Relaxed structures from a DFT study of these cases:
- Os (P63/mmc)
- pseudomorphic Os on bare θ-TaN(0001), ending in Ta

They can include metastable forms and reference structures, such as a clean host or a free molecule. Learned potentials proposed many of the starting structures, and made any amorphous part.

Whole layers (N3OsTa4, net moment 0.3 μB), relaxed in r2SCAN+rVV10 with the first 3 atoms held:
8
Lattice="2.5375 -1.465 0 0 2.93 0 0 0 30.6" pbc="T T F"
Ta 0 0 2
N 0.846 1.465 3.44
Ta 0 0 4.88
N 0.846 1.465 6.321
Ta 2.537 -1.465 7.767
N 0.845 1.465 9.18
Ta 2.537 1.465 10.659
Os 1.691 0 12.68

Whole layers (N3OsTa4, net moment 1.1 μB), relaxed in r2SCAN+rVV10 with the first 3 atoms held:
8
Lattice="2.5375 -1.465 0 0 2.93 0 0 0 30.6" pbc="T T F"
Ta 0 0 2
N 0.846 1.465 3.44
Ta 0 0 4.88
N 0.846 1.465 6.315
Ta 0 0 7.766
N 0.846 1.465 9.179
Ta 0 0 10.679
Os 0 0 13.109

Whole layers (N3OsTa4, net moment 0.3 μB), relaxed in r2SCAN+rVV10 with the first 3 atoms held:
8
Lattice="2.5375 -1.465 0 0 2.93 0 0 0 30.6" pbc="T T F"
Ta 0 0 2
N 0.846 1.465 3.44
Ta 0 0 4.88
N 0.846 1.465 6.314
Ta 0 0 7.767
N 0.846 1.465 9.161
Ta 0 0 10.662
Os 0.846 1.465 12.675

Whole layers (N3OsTa4), relaxed in PBEsol with the first 3 atoms held:
8
Lattice="2.5375 -1.465 0 0 2.93 0 0 0 30.6" pbc="T T F"
Ta 0 0 2
N 0.846 1.465 3.44
Ta 0 0 4.88
N 0.846 1.465 6.308
Ta 0 0 7.756
N 0.846 1.465 9.14
Ta 0 0 10.637
Os 0.846 1.465 12.647

Whole layers (N3OsTa4), relaxed in rev-vdW-DF2 with the first 3 atoms held:
8
Lattice="2.5375 -1.465 0 0 2.93 0 0 0 30.6" pbc="T T F"
Ta 0 0 2
N 0.846 1.465 3.44
Ta 0 0 4.88
N 0.846 1.465 6.32
Ta 0 0 7.781
N 0.846 1.465 9.178
Ta 0 0 10.687
Os 0.846 1.465 12.719

Whole layers (N3OsTa4), relaxed in RPBE with the first 3 atoms held:
8
Lattice="2.5375 -1.465 0 0 2.93 0 0 0 30.6" pbc="T T F"
Ta 0 0 2
N 0.846 1.465 3.44
Ta 0 0 4.88
N 0.846 1.465 6.335
Ta 0 0 7.812
N 0.846 1.465 9.225
Ta 0 0 10.749
Os 0.846 1.465 12.809

Whole layers (N3Os2Ta4, net moment 0.3 μB), relaxed in r2SCAN+rVV10 with the first 3 atoms held:
9
Lattice="2.5375 -1.465 0 0 2.93 0 0 0 30.6" pbc="T T F"
Ta 0 0 2
N 0.846 1.465 3.44
Ta 0 0 4.88
N 0.846 1.465 6.319
Ta 0 0 7.767
N 0.846 1.465 9.184
Ta 0 0 10.647
Os 0.846 1.465 12.964
Os 1.691 0 14.929

Whole layers (N3Os2Ta4, net moment 0.3 μB), relaxed in r2SCAN+rVV10 with the first 3 atoms held:
9
Lattice="2.5375 -1.465 0 0 2.93 0 0 0 30.6" pbc="T T F"
Ta 0 0 2
N 0.846 1.465 3.44
Ta 0 0 4.88
N 0.846 1.465 6.327
Ta 2.537 -1.465 7.768
N 0.846 1.465 9.196
Ta 2.537 -1.465 10.648
Os 1.692 0 12.949
Os 0 0 14.906

Whole layers (N3Os2Ta4, net moment 0.3 μB), relaxed in r2SCAN+rVV10 with the first 3 atoms held:
9
Lattice="2.5375 -1.465 0 0 2.93 0 0 0 30.6" pbc="T T F"
Ta 0 0 2
N 0.846 1.465 3.44
Ta 0 0 4.88
N 0.846 1.465 6.328
Ta 2.537 1.464 7.767
N 0.846 1.465 9.196
Ta 0.012 0.019 10.648
Os 1.578 -0.19 12.94
Os 2.436 1.295 14.899

Whole layers (N3Os2Ta4, net moment 0.3 μB), relaxed in r2SCAN+rVV10 with the first 3 atoms held:
9
Lattice="2.5375 -1.465 0 0 2.93 0 0 0 30.6" pbc="T T F"
Ta 0 0 2
N 0.846 1.465 3.44
Ta 0 0 4.88
N 0.846 1.465 6.323
Ta 0 0 7.767
N 0.846 1.465 9.184
Ta 0 0 10.664
Os 0 0 13.25
Os 0.846 1.465 15.199

Whole layers (N3Os2Ta4, net moment 0.3 μB), relaxed in r2SCAN+rVV10 with the first 3 atoms held:
9
Lattice="2.5375 -1.465 0 0 2.93 0 0 0 30.6" pbc="T T F"
Ta 0 0 2
N 0.846 1.465 3.44
Ta 0 0 4.88
N 0.846 1.465 6.321
Ta 0 0 7.767
N 0.846 1.465 9.185
Ta 2.537 -1.465 10.65
Os 0.847 1.465 12.916
Os 0 0 14.877

Whole layers (N3Os2Ta4, net moment 0.3 μB), relaxed in r2SCAN+rVV10 with the first 3 atoms held:
9
Lattice="2.5375 -1.465 0 0 2.93 0 0 0 30.6" pbc="T T F"
Ta 0 0 2
N 0.846 1.465 3.44
Ta 0 0 4.88
N 0.846 1.465 6.324
Ta 0.001 2.929 7.768
N 0.847 1.464 9.189
Ta 2.52 -1.434 10.654
Os 1.862 -0.295 12.976
Os 0.976 1.239 14.95

Whole layers (N3Os2Ta4), relaxed in PBEsol with the first 3 atoms held:
9
Lattice="2.5375 -1.465 0 0 2.93 0 0 0 30.6" pbc="T T F"
Ta 0 0 2
N 0.846 1.465 3.44
Ta 0 0 4.88
N 0.846 1.465 6.315
Ta 0 0 7.756
N 0.846 1.465 9.168
Ta 2.537 -1.465 10.625
Os 0.845 1.465 12.88
Os 2.537 1.465 14.839

Whole layers (N3Os2Ta4), relaxed in rev-vdW-DF2 with the first 3 atoms held:
9
Lattice="2.5375 -1.465 0 0 2.93 0 0 0 30.6" pbc="T T F"
Ta 0 0 2
N 0.846 1.465 3.44
Ta 0 0 4.88
N 0.846 1.465 6.327
Ta 0 0 7.78
N 0.846 1.465 9.205
Ta 0.001 0 10.675
Os 0.847 1.465 12.953
Os 0.001 0 14.933

Whole layers (N3Os2Ta4), relaxed in RPBE with the first 3 atoms held:
9
Lattice="2.5375 -1.465 0 0 2.93 0 0 0 30.6" pbc="T T F"
Ta 0 0 2
N 0.846 1.465 3.44
Ta 0 0 4.88
N 0.847 1.465 6.343
Ta 0.002 0 7.812
N 0.848 1.465 9.254
Ta 0.003 0 10.738
Os 0.85 1.465 13.055
Os 0.004 0 15.054

Whole layers (N3Os3Ta4, net moment 0.3 μB), relaxed in r2SCAN+rVV10 with the first 3 atoms held:
10
Lattice="2.5375 -1.465 0 0 2.93 0 0 0 30.6" pbc="T T F"
Ta 0 0 2
N 0.846 1.465 3.44
Ta 0 0 4.88
N 0.846 1.465 6.324
Ta 0 0 7.768
N 0.846 1.465 9.19
Ta 0 0 10.65
Os 1.691 -0.001 12.863
Os 0 2.93 15.01
Os 0.845 1.464 16.999

Whole layers (N3Os3Ta4, net moment 0.3 μB), relaxed in r2SCAN+rVV10 with the first 3 atoms held:
10
Lattice="2.5375 -1.465 0 0 2.93 0 0 0 30.6" pbc="T T F"
Ta 0 0 2
N 0.846 1.465 3.44
Ta 0 0 4.88
N 0.846 1.465 6.317
Ta 0 0 7.767
N 0.846 1.465 9.172
Ta 0.001 0 10.648
Os 0.849 1.469 12.81
Os 0.004 0.004 14.973
Os 1.696 0.005 16.956

Whole layers (N3Os3Ta4, net moment 0.3 μB), relaxed in r2SCAN+rVV10 with the first 3 atoms held:
10
Lattice="2.5375 -1.465 0 0 2.93 0 0 0 30.6" pbc="T T F"
Ta 0 0 2
N 0.846 1.465 3.44
Ta 0 0 4.88
N 0.846 1.465 6.323
Ta 0 2.93 7.768
N 0.845 1.466 9.192
Ta 2.533 -1.455 10.652
Os 1.721 -0.098 12.96
Os 0.868 1.386 15.033
Os 1.714 -0.08 16.992

Whole layers (N3Os3Ta4, net moment 0.3 μB), relaxed in r2SCAN+rVV10 with the first 3 atoms held:
10
Lattice="2.5375 -1.465 0 0 2.93 0 0 0 30.6" pbc="T T F"
Ta 0 0 2
N 0.846 1.465 3.44
Ta 0 0 4.88
N 0.846 1.464 6.319
Ta 0 2.929 7.767
N 0.846 1.463 9.185
Ta 2.537 1.463 10.647
Os 0.842 1.459 12.926
Os 2.534 1.459 14.979
Os 0.842 1.459 16.941

Whole layers (N3Os3Ta4, net moment 0.3 μB), relaxed in r2SCAN+rVV10 with the first 3 atoms held:
10
Lattice="2.5375 -1.465 0 0 2.93 0 0 0 30.6" pbc="T T F"
Ta 0 0 2
N 0.846 1.465 3.44
Ta 0 0 4.88
N 0.846 1.465 6.317
Ta 0 0 7.767
N 0.846 1.465 9.175
Ta 0 0 10.65
Os 0.843 1.465 12.843
Os 1.691 0 15.01
Os 2.535 1.465 16.992

Whole layers (N3Os3Ta4, net moment 0.3 μB), relaxed in r2SCAN+rVV10 with the first 3 atoms held:
10
Lattice="2.5375 -1.465 0 0 2.93 0 0 0 30.6" pbc="T T F"
Ta 0 0 2
N 0.846 1.465 3.44
Ta 0 0 4.88
N 0.845 1.465 6.318
Ta 2.536 1.465 7.767
N 0.844 1.465 9.182
Ta 2.535 1.465 10.649
Os 0.837 1.465 12.93
Os 1.683 0 14.999
Os 0.837 1.465 16.959

Whole layers (N3Os3Ta4, net moment 0.3 μB), relaxed in r2SCAN+rVV10 with the first 3 atoms held:
10
Lattice="2.5375 -1.465 0 0 2.93 0 0 0 30.6" pbc="T T F"
Ta 0 0 2
N 0.846 1.465 3.44
Ta 0 0 4.88
N 0.846 1.465 6.323
Ta 0 0 7.768
N 0.846 1.465 9.191
Ta 2.537 -1.465 10.649
Os 1.692 0.001 12.952
Os 0 0 15
Os 1.692 0 16.966

Whole layers (N3Os3Ta4), relaxed in PBEsol with the first 3 atoms held:
10
Lattice="2.5375 -1.465 0 0 2.93 0 0 0 30.6" pbc="T T F"
Ta 0 0 2
N 0.846 1.465 3.44
Ta 0 0 4.88
N 0.846 1.465 6.313
Ta 0 0 7.755
N 0.846 1.465 9.167
Ta 2.537 -1.465 10.622
Os 0.845 1.465 12.883
Os 2.537 -1.465 14.938
Os 0.845 1.465 16.897

Whole layers (N3Os3Ta4), relaxed in rev-vdW-DF2 with the first 3 atoms held:
10
Lattice="2.5375 -1.465 0 0 2.93 0 0 0 30.6" pbc="T T F"
Ta 0 0 2
N 0.846 1.465 3.44
Ta 0 0 4.88
N 0.846 1.465 6.325
Ta 2.537 -1.465 7.78
N 0.845 1.465 9.204
Ta 2.537 1.465 10.672
Os 0.845 1.465 12.955
Os 2.537 1.465 15.031
Os 0.845 1.465 17.014

Whole layers (N3Os3Ta4), relaxed in RPBE with the first 3 atoms held:
10
Lattice="2.5375 -1.465 0 0 2.93 0 0 0 30.6" pbc="T T F"
Ta 0 0 2
N 0.846 1.465 3.44
Ta 0 0 4.88
N 0.845 1.465 6.341
Ta 2.537 1.465 7.811
N 0.845 1.465 9.252
Ta 2.536 1.465 10.735
Os 0.844 1.466 13.058
Os 2.535 1.466 15.151
Os 0.843 1.466 17.156
